Relaxed surfaces of Ca2Zn17 (R-3m)

Miller indices refer to the conventional cell with roughly a = 8.9 Å, c = 13.1 Å. A slab's termination, or an adsorbate's site, needn't be the most stable one. Unless it was free, the lattice is the bulk crystal's, which may come from another functional.

A (10-11) slab with C added as an adsorbate (1 C, 8 Ca and 68 Zn atoms), relaxed in RPBE with the first 61 atoms held:
77
Lattice="6.9501 0 0 1.6996 13.7959 0 0 0 28.7338" pbc="T T F"
Zn 1.207 7.228 6.568
Zn 2.241 5.034 7.232
Zn 6.148 8.585 7.205
Zn 3.136 12.066 7.243
Zn 5.38 1.578 7.3
Zn 1.843 9.627 7.345
Ca 5.809 5.113 7.396
Ca 6.605 12.017 7.396
Zn 2.685 0.568 7.48
Zn 3.613 7.545 7.452
Zn 0.879 2.522 7.564
Zn 3.46 3.066 8.423
Zn 4.394 10.029 8.506
Zn 0.046 0.037 8.873
Zn 7.756 6.849 9.248
Zn 3.521 5.645 9.632
Zn 6.928 9.683 9.647
Zn 2.161 11.123 9.621
Zn 4.321 0.798 9.688
Zn 5.992 2.849 9.706
Zn 1.322 4.176 9.709
Zn 5.172 7.698 9.664
Zn 4.396 12.538 9.715
Zn 2.606 8.465 10.232
Zn 1.725 1.52 10.293
Zn 6.033 5.353 10.803
Zn 6.917 12.251 10.77
Zn 5.986 0.973 11.718
Zn 2.546 12.726 11.715
Zn 1.71 5.811 11.761
Zn 6.835 7.879 11.754
Ca 3.773 3.335 11.989
Ca 4.629 10.241 12.005
Zn 7.281 3.438 12.104
Zn 4.29 6.824 12.078
Zn 8.152 10.322 12.065
Zn 5.146 13.704 12.097
Zn 1.268 1.126 13.102
Zn 2.131 8.026 13.132
Zn 3.068 5.715 14.13
Zn 6.903 9.244 14.137
Zn 6.059 2.328 14.155
Ca 6.577 5.817 14.245
Zn 3.897 12.627 14.169
Ca 7.42 12.707 14.229
Zn 3.515 1.274 14.479
Zn 1.689 3.342 14.473
Zn 4.363 8.18 14.515
Zn 2.553 10.223 14.519
Zn 4.316 3.8 15.431
Zn 5.132 10.698 15.464
Zn 1.674 7.633 15.941
Zn 0.793 0.688 16.002
Zn 2.077 4.977 16.525
Zn 4.357 6.304 16.528
Zn 6.028 8.354 16.546
Zn 7.653 10.41 16.519
Zn 5.178 1.455 16.57
Zn 6.828 3.508 16.602
Zn 2.938 11.825 16.612
Zn 5.121 13.265 16.586
Zn 2.596 2.322 16.964
Zn 7.603 12.9 17.433
Zn 3.256 9.185 17.545
Zn 6.896 6.032 17.75
Zn 7.09 1.822 18.654
Zn 2.557 6.552 18.695
Zn 7.619 8.435 18.713
Ca 4.612 3.893 18.846
Zn 4.967 7.584 18.897
Zn 1.424 4.041 18.977
Ca 5.473 11.14 19.011
Zn 1.686 10.744 19.119
Zn 2.623 1.126 19.352
C 7.549 12.397 19.515
Zn 2.461 13.256 19.644
Zn 4.995 0.433 19.728

A (10-11) slab with C added as an adsorbate (1 C, 8 Ca and 68 Zn atoms), relaxed in RPBE with the first 61 atoms held:
77
Lattice="6.9501 0 0 1.6996 13.7959 0 0 0 28.7338" pbc="T T F"
Zn 1.207 7.228 6.568
Zn 2.241 5.034 7.232
Zn 6.148 8.585 7.205
Zn 3.136 12.066 7.243
Zn 5.38 1.578 7.3
Zn 1.843 9.627 7.345
Ca 5.809 5.113 7.396
Ca 6.605 12.017 7.396
Zn 2.685 0.568 7.48
Zn 3.613 7.545 7.452
Zn 0.879 2.522 7.564
Zn 3.46 3.066 8.423
Zn 4.394 10.029 8.506
Zn 0.046 0.037 8.873
Zn 7.756 6.849 9.248
Zn 3.521 5.645 9.632
Zn 6.928 9.683 9.647
Zn 2.161 11.123 9.621
Zn 4.321 0.798 9.688
Zn 5.992 2.849 9.706
Zn 1.322 4.176 9.709
Zn 5.172 7.698 9.664
Zn 4.396 12.538 9.715
Zn 2.606 8.465 10.232
Zn 1.725 1.52 10.293
Zn 6.033 5.353 10.803
Zn 6.917 12.251 10.77
Zn 5.986 0.973 11.718
Zn 2.546 12.726 11.715
Zn 1.71 5.811 11.761
Zn 6.835 7.879 11.754
Ca 3.773 3.335 11.989
Ca 4.629 10.241 12.005
Zn 7.281 3.438 12.104
Zn 4.29 6.824 12.078
Zn 8.152 10.322 12.065
Zn 5.146 13.704 12.097
Zn 1.268 1.126 13.102
Zn 2.131 8.026 13.132
Zn 3.068 5.715 14.13
Zn 6.903 9.244 14.137
Zn 6.059 2.328 14.155
Ca 6.577 5.817 14.245
Zn 3.897 12.627 14.169
Ca 7.42 12.707 14.229
Zn 3.515 1.274 14.479
Zn 1.689 3.342 14.473
Zn 4.363 8.18 14.515
Zn 2.553 10.223 14.519
Zn 4.316 3.8 15.431
Zn 5.132 10.698 15.464
Zn 1.674 7.633 15.941
Zn 0.793 0.688 16.002
Zn 2.077 4.977 16.525
Zn 4.357 6.304 16.528
Zn 6.028 8.354 16.546
Zn 7.653 10.41 16.519
Zn 5.178 1.455 16.57
Zn 6.828 3.508 16.602
Zn 2.938 11.825 16.612
Zn 5.121 13.265 16.586
Zn 2.672 2.317 16.858
Zn 3.363 9.115 17.308
Zn 6.871 6.17 17.526
Zn 7.584 12.957 17.713
Zn 2.599 6.741 18.654
Zn 7.607 8.603 18.786
Ca 5.39 10.959 18.832
Ca 4.574 4.081 18.868
Zn 5.028 7.644 18.941
Zn 3.063 13.287 18.947
Zn 3.708 0.657 18.968
C 6.834 3.219 19.031
Zn 1.959 10.844 18.974
Zn 6.159 1.335 19.149
Zn 1.661 2.149 19.192
Zn 1.149 4.733 19.268

A (10-11) slab (8 Ca and 68 Zn atoms), relaxed in RPBE with the first 61 atoms held:
76
Lattice="6.9501 0 0 1.6996 13.7959 0 0 0 28.7338" pbc="T T F"
Zn 1.207 7.228 6.568
Zn 2.241 5.034 7.232
Zn 6.148 8.585 7.205
Zn 3.136 12.066 7.243
Zn 5.38 1.578 7.3
Zn 1.843 9.627 7.345
Ca 5.809 5.113 7.396
Ca 6.605 12.017 7.396
Zn 2.685 0.568 7.48
Zn 3.613 7.545 7.452
Zn 0.879 2.522 7.564
Zn 3.46 3.066 8.423
Zn 4.394 10.029 8.506
Zn 0.046 0.037 8.873
Zn 7.756 6.849 9.248
Zn 3.521 5.645 9.632
Zn 6.928 9.683 9.647
Zn 2.161 11.123 9.621
Zn 4.321 0.798 9.688
Zn 5.992 2.849 9.706
Zn 1.322 4.176 9.709
Zn 5.172 7.698 9.664
Zn 4.396 12.538 9.715
Zn 2.606 8.465 10.232
Zn 1.725 1.52 10.293
Zn 6.033 5.353 10.803
Zn 6.917 12.251 10.77
Zn 5.986 0.973 11.718
Zn 2.546 12.726 11.715
Zn 1.71 5.811 11.761
Zn 6.835 7.879 11.754
Ca 3.773 3.335 11.989
Ca 4.629 10.241 12.005
Zn 7.281 3.438 12.104
Zn 4.29 6.824 12.078
Zn 8.152 10.322 12.065
Zn 5.146 13.704 12.097
Zn 1.268 1.126 13.102
Zn 2.131 8.026 13.132
Zn 3.068 5.715 14.13
Zn 6.903 9.244 14.137
Zn 6.059 2.328 14.155
Ca 6.577 5.817 14.245
Zn 3.897 12.627 14.169
Ca 7.42 12.707 14.229
Zn 3.515 1.274 14.479
Zn 1.689 3.342 14.473
Zn 4.363 8.18 14.515
Zn 2.553 10.223 14.519
Zn 4.316 3.8 15.431
Zn 5.132 10.698 15.464
Zn 1.674 7.633 15.941
Zn 0.793 0.688 16.002
Zn 2.077 4.977 16.525
Zn 4.357 6.304 16.528
Zn 6.028 8.354 16.546
Zn 7.653 10.41 16.519
Zn 5.178 1.455 16.57
Zn 6.828 3.508 16.602
Zn 2.938 11.825 16.612
Zn 5.121 13.265 16.586
Zn 2.594 2.31 16.978
Zn 3.38 9.126 17.289
Zn 7.669 12.926 17.687
Zn 6.906 6.102 17.771
Zn 2.533 6.651 18.65
Zn 6.753 1.62 18.757
Ca 4.547 4.051 18.82
Zn 7.665 8.583 18.762
Ca 5.452 10.928 18.822
Zn 4.973 7.601 18.919
Zn 3.273 13.314 18.897
Zn 4.21 0.586 19.012
Zn 1.179 4.121 18.979
Zn 1.996 10.863 18.975
Zn 2.205 1.934 19.67

A (0001) slab (4 Ca and 34 Zn atoms), relaxed in RPBE with the first 18 atoms held:
38
Lattice="9.2085 0 0 -4.6042 7.9748 0 0 0 22.6931" pbc="T T F"
Zn 0 2.721 9.628
Zn -2.248 6.614 9.628
Zn 2.248 6.614 9.628
Zn 2.302 1.329 9.809
Zn 6.906 1.329 9.809
Zn 4.604 5.317 9.809
Zn -2.248 4.019 9.991
Zn 2.248 4.019 9.991
Zn 0 7.912 9.991
Zn 0 0 10.707
Zn 2.733 0 12.048
Zn 6.476 0 12.048
Zn -1.366 2.367 12.048
Zn 1.366 2.367 12.048
Ca 0 5.317 11.986
Zn -3.238 5.608 12.048
Zn 3.238 5.608 12.048
Ca 4.604 2.658 12.109
Zn 3.293 0.348 7.473
Zn 5.915 0.348 7.473
Zn 1.948 2.678 7.473
Zn 7.261 2.678 7.473
Zn 3.259 4.949 7.473
Zn 5.95 4.949 7.473
Ca 0 0 7.55
Ca 0 5.317 7.668
Zn 4.604 2.658 8.671
Zn -2.29 3.994 14.235
Zn 2.29 3.994 14.235
Zn 0 7.961 14.235
Zn 2.339 1.351 14.407
Zn 6.869 1.351 14.407
Zn 4.604 5.274 14.407
Zn 0 2.681 14.453
Zn -2.283 6.634 14.453
Zn 2.283 6.634 14.453
Zn 0 0 14.564
Zn 0 5.317 15.001

A (0001) slab (4 Ca and 34 Zn atoms), relaxed in RPBE with the first 19 atoms held:
38
Lattice="9.2085 0 0 -4.6042 7.9748 0 0 0 22.6931" pbc="T T F"
Zn 3.293 0.348 6.223
Zn 5.915 0.348 6.223
Zn 1.948 2.678 6.223
Zn 7.261 2.678 6.223
Zn 3.259 4.949 6.223
Zn 5.95 4.949 6.223
Ca 0 0 6.3
Ca 0 5.317 6.418
Zn 4.604 2.658 7.421
Zn 0 2.721 8.378
Zn -2.248 6.614 8.378
Zn 2.248 6.614 8.378
Zn 2.302 1.329 8.559
Zn 6.906 1.329 8.559
Zn 4.604 5.317 8.559
Zn -2.248 4.019 8.741
Zn 2.248 4.019 8.741
Zn 0 7.912 8.741
Zn 0 0 9.457
Ca 0 5.317 10.603
Zn -1.348 2.374 10.825
Zn 1.348 2.374 10.825
Zn -3.223 5.621 10.825
Zn 3.223 5.621 10.825
Zn -1.875 7.955 10.825
Zn 1.875 7.955 10.825
Ca 4.604 2.658 11.011
Zn -2.281 3.999 13.01
Zn 2.281 3.999 13.01
Zn 0 7.951 13.01
Zn 2.339 1.35 13.175
Zn 6.869 1.35 13.175
Zn 4.604 5.274 13.175
Zn 0 0 13.342
Zn 0 2.679 13.252
Zn -2.284 6.635 13.252
Zn 2.284 6.635 13.252
Zn 0 5.317 13.714

A (0001) slab (4 Ca and 34 Zn atoms), relaxed in RPBE with the first 19 atoms held:
38
Lattice="9.2085 0 0 -4.6042 7.9748 0 0 0 22.6931" pbc="T T F"
Zn 0 5.317 6.442
Zn 0 0 6.879
Zn 2.339 1.351 7.036
Zn 6.869 1.351 7.036
Zn 0 2.681 6.99
Zn 4.604 5.274 7.036
Zn -2.283 6.634 6.99
Zn 2.283 6.634 6.99
Zn -2.29 3.994 7.208
Zn 2.29 3.994 7.208
Zn 0 7.961 7.208
Ca 4.604 2.658 9.334
Zn 2.733 0 9.395
Zn 6.476 0 9.395
Zn -1.366 2.367 9.395
Zn 1.366 2.367 9.395
Zn -3.238 5.608 9.395
Zn 3.238 5.608 9.395
Ca 0 5.317 9.457
Zn 0 0 10.511
Zn -2.24 4.023 11.393
Zn 2.24 4.023 11.393
Zn 0 7.904 11.393
Zn 2.314 1.336 11.651
Zn 6.895 1.336 11.651
Zn 4.604 5.303 11.651
Zn 0 2.709 11.949
Zn -2.258 6.62 11.949
Zn 2.258 6.62 11.949
Zn 4.604 2.658 12.786
Ca 0 0 13.836
Ca 0 5.317 13.847
Zn 3.304 0.351 13.978
Zn 5.905 0.351 13.978
Zn 1.956 2.685 13.978
Zn 7.252 2.685 13.978
Zn 3.257 4.938 13.978
Zn 5.952 4.938 13.978

A (0001) slab with C added as an adsorbate (1 C, 4 Ca and 34 Zn atoms), relaxed in RPBE with the first 19 atoms held:
39
Lattice="9.2085 0 0 -4.6042 7.9748 0 0 0 22.6931" pbc="T T F"
Zn 0 5.317 6.442
Zn 0 0 6.879
Zn 2.339 1.351 7.036
Zn 6.869 1.351 7.036
Zn 0 2.681 6.99
Zn 4.604 5.274 7.036
Zn -2.283 6.634 6.99
Zn 2.283 6.634 6.99
Zn -2.29 3.994 7.208
Zn 2.29 3.994 7.208
Zn 0 7.961 7.208
Ca 4.604 2.658 9.334
Zn 2.733 0 9.395
Zn 6.476 0 9.395
Zn -1.366 2.367 9.395
Zn 1.366 2.367 9.395
Zn -3.238 5.608 9.395
Zn 3.238 5.608 9.395
Ca 0 5.317 9.457
Zn 0 0.001 10.455
Zn -2.278 4.024 11.395
Zn 2.278 4.024 11.395
Zn 0 7.909 11.369
Zn 4.604 5.346 11.623
Zn 2.358 1.315 11.665
Zn 6.85 1.315 11.665
Zn 0 2.699 11.843
Zn -2.247 6.614 12.003
Zn 2.247 6.614 12.003
Zn 4.604 2.652 12.928
Ca 0 0.115 13.877
C 0 2.633 13.925
Zn 3.28 4.952 13.922
Zn 5.929 4.952 13.922
Ca 0 5.171 13.902
Zn 3.324 0.27 13.973
Zn 5.884 0.27 13.973
Zn 1.999 2.66 14.089
Zn 7.209 2.66 14.089

A (0001) slab with C added as an adsorbate (1 C, 4 Ca and 34 Zn atoms), relaxed in RPBE with the first 19 atoms held:
39
Lattice="9.2085 0 0 -4.6042 7.9748 0 0 0 22.6931" pbc="T T F"
Zn 0 5.317 6.442
Zn 0 0 6.879
Zn 2.339 1.351 7.036
Zn 6.869 1.351 7.036
Zn 0 2.681 6.99
Zn 4.604 5.274 7.036
Zn -2.283 6.634 6.99
Zn 2.283 6.634 6.99
Zn -2.29 3.994 7.208
Zn 2.29 3.994 7.208
Zn 0 7.961 7.208
Ca 4.604 2.658 9.334
Zn 2.733 0 9.395
Zn 6.476 0 9.395
Zn -1.366 2.367 9.395
Zn 1.366 2.367 9.395
Zn -3.238 5.608 9.395
Zn 3.238 5.608 9.395
Ca 0 5.317 9.457
Zn 4.604 7.949 10.77
Zn 4.604 0.083 11.438
Zn -2.169 4.043 11.425
Zn 2.169 4.043 11.425
Zn 4.604 5.302 11.683
Zn 2.314 1.386 11.767
Zn 6.895 1.386 11.767
Zn 0 2.634 11.839
Zn -2.189 6.65 11.818
Zn 2.189 6.65 11.818
Zn 4.604 2.746 12.731
C 4.604 4.772 13.693
Ca 0 5.327 13.789
Zn 3.294 0.4 14.07
Zn 5.914 0.4 14.07
Ca 4.604 7.245 14.05
Zn 1.302 2.228 14.272
Zn 7.906 2.228 14.272
Zn 2.821 4.217 14.329
Zn 6.387 4.217 14.329

A (01-11) slab with C added as an adsorbate (1 C, 16 Ca and 136 Zn atoms), relaxed in RPBE with the first 105 atoms held:
153
Lattice="16.2833 0 0 5.2075 17.6654 0 0 0 24.1625" pbc="T T F"
Zn 3.512 8.574 6.612
Zn 6.101 17.392 6.62
Zn 6.926 2.757 6.662
Zn 2.526 4.056 6.958
Zn 5.161 12.879 6.957
Zn 8.486 0.779 7.16
Zn 16.7 2.251 7.218
Zn 9.304 3.587 7.167
Zn 11.87 3.835 7.22
Zn 4.359 6.043 7.234
Zn 18.029 6.711 7.229
Zn 6.473 7.738 7.249
Zn 11 9.742 7.19
Zn 5.606 10.247 7.237
Zn 19.313 11.085 7.221
Zn 11.775 12.346 7.192
Zn 6.966 14.851 7.235
Zn 20.627 15.541 7.22
Zn 15.724 16.859 7.211
Zn 2.975 1.381 7.252
Zn 13.061 8.05 7.263
Zn 14.43 12.636 7.263
Zn 9.068 16.481 7.296
Zn 5.73 0.619 7.441
Zn 7.075 5.212 7.431
Ca 9.914 6.734 7.374
Ca 16.404 9.562 7.443
Ca 12.491 15.466 7.372
Ca 13.787 0.732 7.454
Zn 14.418 3.91 7.536
Zn 8.4 9.602 7.465
Zn 9.664 13.869 7.461
Zn 17.804 15.385 7.539
Zn 15.149 6.544 7.599
Zn 17.004 12.764 7.584
Zn 7.52 12.186 7.886
Zn 4.799 3.379 8.019
Zn 10.682 1.652 8.523
Zn 16.755 4.655 8.499
Zn 13.253 10.493 8.533
Zn 19.369 13.496 8.491
Zn 15.188 14.731 8.938
Zn 12.572 5.898 8.958
Zn 4.188 1.067 9.639
Zn 2.086 2.738 9.561
Zn 10.4 4.117 9.621
Zn 2.875 5.399 9.558
Zn 5.542 5.673 9.637
Ca 3.725 8.506 9.645
Zn 11.719 8.572 9.632
Zn 6.779 9.906 9.628
Zn 4.688 11.575 9.566
Zn 13.008 12.942 9.622
Zn 5.466 14.237 9.565
Zn 8.129 14.508 9.631
Zn 14.325 17.391 9.609
Zn 15.644 2.523 9.719
Zn 12.903 2.946 9.655
Zn 16.981 7.046 9.707
Zn 14.478 8.249 9.665
Zn 18.263 11.373 9.718
Zn 15.511 11.71 9.663
Zn 19.588 15.878 9.723
Zn 17.064 17.019 9.66
Ca 6.324 17.334 9.658
Ca 7.471 2.597 9.842
Ca 10.058 11.434 9.767
Zn 8.132 5.805 9.888
Zn 11.494 17.207 9.898
Zn 8.855 8.375 9.976
Zn 10.711 14.652 9.963
Zn 14.747 5.248 10.338
Zn 17.355 14.089 10.341
Zn 14.074 0.647 10.746
Zn 16.72 9.469 10.736
Zn 10.531 6.496 10.831
Zn 13.137 15.328 10.832
Zn 4.386 3.512 10.917
Zn 6.947 12.355 10.927
Zn 6.312 7.735 11.322
Zn 8.92 16.576 11.324
Zn 12.956 7.172 11.699
Zn 14.812 13.449 11.686
Ca 10.988 1.561 11.821
Zn 12.173 4.617 11.765
Zn 15.535 16.019 11.775
Zn 2.816 1.635 11.944
Zn 4.079 5.946 11.94
Ca 13.609 10.39 11.895
Zn 5.404 10.451 11.944
Zn 8.059 0.042 12.042
Zn 5.557 1.213 12.007
Zn 14.271 3.092 12.024
Ca 17.343 4.49 12.005
Zn 6.603 4.805 12.003
Zn 15.538 7.316 12.032
Zn 10.659 8.882 12.04
Zn 8.156 10.114 12
Zn 16.888 11.918 12.034
Zn 11.948 13.252 12.03
Ca 19.942 13.318 12.018
Zn 9.189 13.575 11.997
Zn 6.686 14.778 11.955
Zn 18.125 16.15 12.026
Zn 9.342 4.433 12.054
Zn 16.383 1.391 12.134
Zn 18.229 7.616 12.122
Zn 18.952 10.247 12.119
Zn 20.771 16.445 12.111
Zn 8.512 7.076 12.689
Zn 11.127 15.954 12.67
Zn 7.765 2.518 13.125
Zn 10.397 11.323 13.103
Zn 4.31 8.441 13.329
Zn 6.868 17.075 13.302
Zn 13.659 0.9 13.637
Zn 16.084 9.583 13.78
Zn 14.475 5.38 13.91
Zn 6.766 8.925 13.948
Zn 8.67 15.343 13.939
Zn 4.004 0.293 14.139
Zn 5.82 6.428 14.122
Ca 4.675 3.431 14.205
Zn 12.687 3.508 14.208
Zn 13.982 8.003 14.189
Zn 15.157 12.224 14.177
Ca 7.233 12.28 14.227
Zn 16.442 16.638 14.216
Ca 11.167 6.359 14.29
Zn 4.204 11.067 14.319
Zn 5.332 14.95 14.335
Ca 13.699 15.09 14.302
Zn 1.74 1.867 14.434
Zn 15.523 2.87 14.396
Zn 3.052 6.35 14.441
Zn 16.691 6.91 14.399
Zn 9.276 9.154 14.414
C 4.903 12.972 14.389
Zn 10.613 13.755 14.406
Zn 6.55 0.349 14.451
Zn 9.102 0.61 14.509
Zn 9.955 3.396 14.496
Zn 7.933 5 14.457
Zn 11.872 9.471 14.476
Zn 17.75 11.524 14.542
Zn 12.603 12.071 14.471
Zn 19.052 16.05 14.573
Zn 15.879 0.093 14.727
Zn 18.465 8.996 14.736
Zn 16.909 14.148 14.676
Zn 11.503 1.391 15.021
Zn 1.42 4.401 15.053
Zn 19.382 13.503 15.126

A (01-11) slab with C added as an adsorbate (1 C, 16 Ca and 136 Zn atoms), relaxed in RPBE with the first 105 atoms held:
153
Lattice="16.2833 0 0 5.2075 17.6654 0 0 0 24.1625" pbc="T T F"
Zn 3.512 8.574 6.612
Zn 6.101 17.392 6.62
Zn 6.926 2.757 6.662
Zn 2.526 4.056 6.958
Zn 5.161 12.879 6.957
Zn 8.486 0.779 7.16
Zn 16.7 2.251 7.218
Zn 9.304 3.587 7.167
Zn 11.87 3.835 7.22
Zn 4.359 6.043 7.234
Zn 18.029 6.711 7.229
Zn 6.473 7.738 7.249
Zn 11 9.742 7.19
Zn 5.606 10.247 7.237
Zn 19.313 11.085 7.221
Zn 11.775 12.346 7.192
Zn 6.966 14.851 7.235
Zn 20.627 15.541 7.22
Zn 15.724 16.859 7.211
Zn 2.975 1.381 7.252
Zn 13.061 8.05 7.263
Zn 14.43 12.636 7.263
Zn 9.068 16.481 7.296
Zn 5.73 0.619 7.441
Zn 7.075 5.212 7.431
Ca 9.914 6.734 7.374
Ca 16.404 9.562 7.443
Ca 12.491 15.466 7.372
Ca 13.787 0.732 7.454
Zn 14.418 3.91 7.536
Zn 8.4 9.602 7.465
Zn 9.664 13.869 7.461
Zn 17.804 15.385 7.539
Zn 15.149 6.544 7.599
Zn 17.004 12.764 7.584
Zn 7.52 12.186 7.886
Zn 4.799 3.379 8.019
Zn 10.682 1.652 8.523
Zn 16.755 4.655 8.499
Zn 13.253 10.493 8.533
Zn 19.369 13.496 8.491
Zn 15.188 14.731 8.938
Zn 12.572 5.898 8.958
Zn 4.188 1.067 9.639
Zn 2.086 2.738 9.561
Zn 10.4 4.117 9.621
Zn 2.875 5.399 9.558
Zn 5.542 5.673 9.637
Ca 3.725 8.506 9.645
Zn 11.719 8.572 9.632
Zn 6.779 9.906 9.628
Zn 4.688 11.575 9.566
Zn 13.008 12.942 9.622
Zn 5.466 14.237 9.565
Zn 8.129 14.508 9.631
Zn 14.325 17.391 9.609
Zn 15.644 2.523 9.719
Zn 12.903 2.946 9.655
Zn 16.981 7.046 9.707
Zn 14.478 8.249 9.665
Zn 18.263 11.373 9.718
Zn 15.511 11.71 9.663
Zn 19.588 15.878 9.723
Zn 17.064 17.019 9.66
Ca 6.324 17.334 9.658
Ca 7.471 2.597 9.842
Ca 10.058 11.434 9.767
Zn 8.132 5.805 9.888
Zn 11.494 17.207 9.898
Zn 8.855 8.375 9.976
Zn 10.711 14.652 9.963
Zn 14.747 5.248 10.338
Zn 17.355 14.089 10.341
Zn 14.074 0.647 10.746
Zn 16.72 9.469 10.736
Zn 10.531 6.496 10.831
Zn 13.137 15.328 10.832
Zn 4.386 3.512 10.917
Zn 6.947 12.355 10.927
Zn 6.312 7.735 11.322
Zn 8.92 16.576 11.324
Zn 12.956 7.172 11.699
Zn 14.812 13.449 11.686
Ca 10.988 1.561 11.821
Zn 12.173 4.617 11.765
Zn 15.535 16.019 11.775
Zn 2.816 1.635 11.944
Zn 4.079 5.946 11.94
Ca 13.609 10.39 11.895
Zn 5.404 10.451 11.944
Zn 8.059 0.042 12.042
Zn 5.557 1.213 12.007
Zn 14.271 3.092 12.024
Ca 17.343 4.49 12.005
Zn 6.603 4.805 12.003
Zn 15.538 7.316 12.032
Zn 10.659 8.882 12.04
Zn 8.156 10.114 12
Zn 16.888 11.918 12.034
Zn 11.948 13.252 12.03
Ca 19.942 13.318 12.018
Zn 9.189 13.575 11.997
Zn 6.686 14.778 11.955
Zn 18.125 16.15 12.026
Zn 9.342 4.433 12.054
Zn 16.354 1.406 12.135
Zn 18.198 7.611 12.117
Zn 18.996 10.231 12.095
Zn 20.815 16.427 12.098
Zn 8.503 7.102 12.702
Zn 11.1 15.957 12.707
Zn 7.769 2.522 13.122
Zn 4.316 8.321 13.146
Zn 10.406 11.322 13.113
Zn 6.931 17.171 13.14
Zn 13.639 0.671 13.681
Zn 16.214 9.715 13.754
Zn 6.743 8.96 14.044
Zn 8.601 15.311 14.041
Zn 4.037 0.29 14.133
Zn 15.133 12.163 14.135
Zn 16.941 14.175 14.08
Ca 4.669 3.433 14.21
Zn 12.763 3.586 14.218
Zn 5.832 6.412 14.154
Zn 14.037 7.962 14.212
Zn 16.497 16.753 14.161
Ca 11.187 6.374 14.29
Ca 7.388 12.228 14.275
Ca 13.725 15.113 14.291
Zn 1.73 1.925 14.43
Zn 15.451 2.714 14.421
Zn 16.719 7.07 14.44
Zn 9.29 9.156 14.403
Zn 18.316 11.654 14.435
C 18.884 13.619 14.358
Zn 10.618 13.788 14.403
Zn 19.466 15.584 14.418
Zn 6.576 0.359 14.461
Zn 9.121 0.646 14.534
Zn 9.968 3.409 14.501
Zn 7.949 5.002 14.452
Zn 14.677 5.339 14.489
Zn 3.029 6.303 14.457
Zn 11.919 9.468 14.467
Zn 12.585 12.093 14.492
Zn 4.61 10.539 14.649
Zn 5.949 15.15 14.646
Zn 15.937 0.019 14.71
Zn 18.57 9.019 14.715
Zn 11.546 1.471 15.017
Zn 17.502 4.463 15.056
Zn 4.418 13.094 15.137
